Relaxed surfaces of GeTe2 (P-3m1)

Miller indices refer to the conventional cell with roughly a = 3.9 Å, c = 6.5 Å. A slab's termination, or an adsorbate's site, needn't be the most stable one. Unless it was free, the lattice is the bulk crystal's, which may come from another functional.

A (11-21) slab (20 Ge and 40 Te atoms), relaxed in r2SCAN+rVV10 with the first 28 atoms held:
60
Lattice="6.6578 0 0 0 13.8359 0 0 0 32.7227" pbc="T T F"
Te 4.439 2.593 12.669
Te 1.11 9.511 12.669
Ge 0 4.248 13.147
Ge 3.329 11.166 13.147
Te 2.219 5.903 13.626
Te 5.548 12.821 13.626
Te 1.11 2.059 14.515
Te 4.439 8.977 14.515
Ge 3.329 3.714 14.994
Ge 0 10.632 14.994
Te 5.548 5.369 15.472
Te 2.219 12.287 15.472
Te 4.439 1.525 16.361
Te 1.11 8.443 16.361
Ge 0 3.18 16.84
Ge 3.329 10.098 16.84
Te 2.219 4.835 17.319
Te 5.548 11.753 17.319
Te 1.11 0.991 18.208
Te 4.439 7.909 18.208
Ge 3.329 2.646 18.686
Ge 0 9.564 18.686
Te 5.548 4.301 19.165
Te 2.219 11.219 19.165
Te 4.439 0.458 20.054
Te 1.11 7.375 20.054
Ge 0 2.112 20.532
Ge 3.329 9.03 20.532
Te 0.505 5.339 6.628
Te 5.111 7.193 6.614
Te 2.272 0.314 7.322
Ge 6.619 12.835 7.386
Ge 3.129 5.906 7.787
Te 0.709 10.515 8.687
Te 4.367 3.801 8.777
Te 3.418 10.482 9.131
Ge 3.358 13.077 9.366
Ge 0.029 5.304 9.485
Te 5.739 0.181 9.708
Te 2.185 7.07 9.942
Te 1.141 3.208 10.658
Ge 3.351 4.759 11.339
Ge 0.119 11.821 11.374
Te 5.483 6.487 11.615
Te 2.192 13.494 11.672
Te 2.219 3.693 21.194
Te 1.102 13.608 22.038
Ge 3.305 1.549 22.336
Te 4.419 6.842 22.289
Te 4.579 10.994 22.329
Ge 0.201 7.74 22.438
Te 5.587 3.104 23.009
Te 0.579 10.293 23.094
Ge 0.222 1.099 24.129
Te 1.173 6.058 24.224
Te 3.371 9.973 24.603
Ge 3.972 7.33 24.891
Te 2.804 1.827 25.218
Te 4.919 0.049 25.533
Te 6.525 7.561 26.051

A (11-22) slab (20 Ge and 40 Te atoms), relaxed in r2SCAN+rVV10 with the first 26 atoms held:
60
Lattice="6.6578 0 0 0 15.3544 0 0 0 30.9582" pbc="T T F"
Te 4.439 2.337 12.121
Te 4.439 10.014 12.121
Te 5.548 6.282 12.182
Te 5.548 13.959 12.182
Ge 0 3.828 12.984
Ge 0 11.505 12.984
Te 1.11 1.375 13.785
Te 2.219 5.319 13.846
Te 1.11 9.052 13.785
Te 2.219 12.996 13.846
Ge 3.329 2.866 14.647
Ge 3.329 10.543 14.647
Te 4.439 0.412 15.448
Te 4.439 8.09 15.448
Te 5.548 4.357 15.51
Te 5.548 12.034 15.51
Ge 0 1.904 16.311
Ge 0 9.581 16.311
Te 1.11 7.127 17.112
Te 1.11 14.804 17.112
Te 2.219 3.395 17.173
Te 2.219 11.072 17.173
Ge 3.329 0.941 17.975
Ge 3.329 8.618 17.975
Te 5.548 2.432 18.837
Te 5.548 10.11 18.837
Te 0.517 6.216 6.944
Te 5.126 8.082 7.203
Ge 3.49 13.637 7.421
Te 1.318 0.879 7.499
Te 2.157 10.961 7.782
Ge 3.136 6.627 8.146
Te 5.423 0.406 8.469
Te 4.873 11.579 8.552
Te 4.374 4.366 8.707
Ge 0.05 5.707 9.746
Ge 6.5 13.565 9.748
Te 2.409 14.733 9.705
Te 1.138 10.697 10.344
Te 1.111 3.364 10.419
Te 2.271 7.295 10.537
Ge 3.35 4.754 11.367
Ge 3.343 12.404 11.449
Te 4.405 6.018 18.833
Te 4.512 13.807 18.867
Ge 6.491 7.556 19.509
Ge 0.054 0.016 19.628
Te 1.118 12.802 20.507
Te 2.253 1.359 20.641
Te 0.848 5.117 20.659
Ge 3.223 5.999 21.169
Ge 3.437 14.319 21.243
Te 3.152 8.479 21.955
Te 5.611 0.39 22.33
Te 5.867 8.328 22.389
Ge 6.52 13.312 22.751
Te 4.288 4.491 22.926
Te 3.959 11.998 22.994
Ge 6.601 5.779 23.187
Te 1.795 12.92 24.481

A (10-11) slab (6 Ge and 12 Te atoms), relaxed in r2SCAN+rVV10 with the first 6 atoms held:
18
Lattice="3.8439 0 0 1.9219 7.4327 0 0 0 30.9054" pbc="T T F"
Ge 1.922 4.451 13.083
Te 1.922 1.917 14.295
Te 3.844 5.494 14.846
Ge 3.844 2.96 16.059
Te 3.844 0.426 17.272
Te 1.922 4.003 17.823
Ge 3.844 0.15 7.062
Te 1.922 5.085 8.209
Te 1.922 1.073 8.728
Ge 3.844 5.975 10.084
Te 3.844 3.466 11.309
Te 1.922 6.989 11.815
Ge 1.922 1.389 18.945
Te 3.844 2.871 20.523
Te 3.844 6.475 20.503
Ge 3.844 0.038 22.075
Te 1.922 2.975 23.02
Te 1.922 5.467 23.991

A (10-12) slab (28 Ge and 56 Te atoms), relaxed in r2SCAN+rVV10 with the first 40 atoms held:
84
Lattice="9.4069 0 0 0 15.3754 0 0 0 30.7221" pbc="T T F"
Ge 4.695 0 11.833
Ge 4.695 3.844 11.833
Ge 4.695 7.688 11.833
Ge 4.695 11.532 11.833
Te 1.907 0 12.182
Te 1.907 3.844 12.182
Te 1.907 7.688 12.182
Te 1.907 11.532 12.182
Te 5.127 1.922 13.837
Te 5.127 5.766 13.837
Te 5.127 9.61 13.837
Te 5.127 13.454 13.837
Ge 2.339 1.922 14.185
Ge 2.339 5.766 14.185
Ge 2.339 9.61 14.185
Ge 2.339 13.454 14.185
Te 8.958 1.922 14.534
Te 8.958 5.766 14.534
Te 8.958 9.61 14.534
Te 8.958 13.454 14.534
Te 2.771 0 16.188
Te 2.771 3.844 16.188
Te 2.771 7.688 16.188
Te 2.771 11.532 16.188
Ge 9.39 0 16.537
Ge 9.39 3.844 16.537
Ge 9.39 7.688 16.537
Ge 9.39 11.532 16.537
Te 6.602 0 16.885
Te 6.602 3.844 16.885
Te 6.602 7.688 16.885
Te 6.602 11.532 16.885
Te 0.414 1.922 18.54
Te 0.414 5.766 18.54
Te 0.414 9.61 18.54
Te 0.414 13.454 18.54
Ge 7.034 1.922 18.889
Ge 7.034 5.766 18.889
Ge 7.034 9.61 18.889
Ge 7.034 13.454 18.889
Ge 9.085 3.712 6.75
Ge 9.052 11.706 6.721
Ge 9.314 0.008 6.93
Te 6.618 0.005 7.31
Te 6.518 4.346 7.536
Te 6.492 11.074 7.524
Te 4.563 7.7 8.047
Te 0.623 5.843 8.148
Te 0.589 9.544 8.066
Te 0.251 1.961 8.79
Te 0.245 13.428 8.784
Ge 6.958 1.849 9.442
Ge 7.843 5.529 9.442
Ge 7.837 9.863 9.403
Ge 6.953 13.527 9.438
Te 3.734 5.724 9.797
Te 3.708 9.666 9.804
Te 4.225 1.905 9.854
Te 4.223 13.475 9.855
Te 7.45 7.706 10.887
Te 7.467 0.001 11.382
Te 7.611 3.819 11.412
Te 7.615 11.556 11.392
Te 4.143 1.856 19.219
Te 4.054 5.77 19.201
Te 4.108 9.644 19.529
Te 4.046 13.46 19.672
Te 7.84 11.564 20.836
Ge 4.656 3.82 20.882
Te 7.687 7.71 20.871
Te 7.826 15.293 20.908
Te 7.242 3.865 21.074
Ge 3.788 7.55 21.077
Ge 3.95 0.177 21.229
Ge 3.948 11.485 21.405
Te 1.494 7.421 22.152
Te 1.85 1.25 22.382
Te 1.855 11.628 22.811
Te 5.936 0.235 22.865
Te 5.647 7.111 22.92
Te 6.055 11.342 22.891
Te 3.358 3.416 23.118
Ge 1.79 9.23 24.08
Te 4.278 8.708 24.786
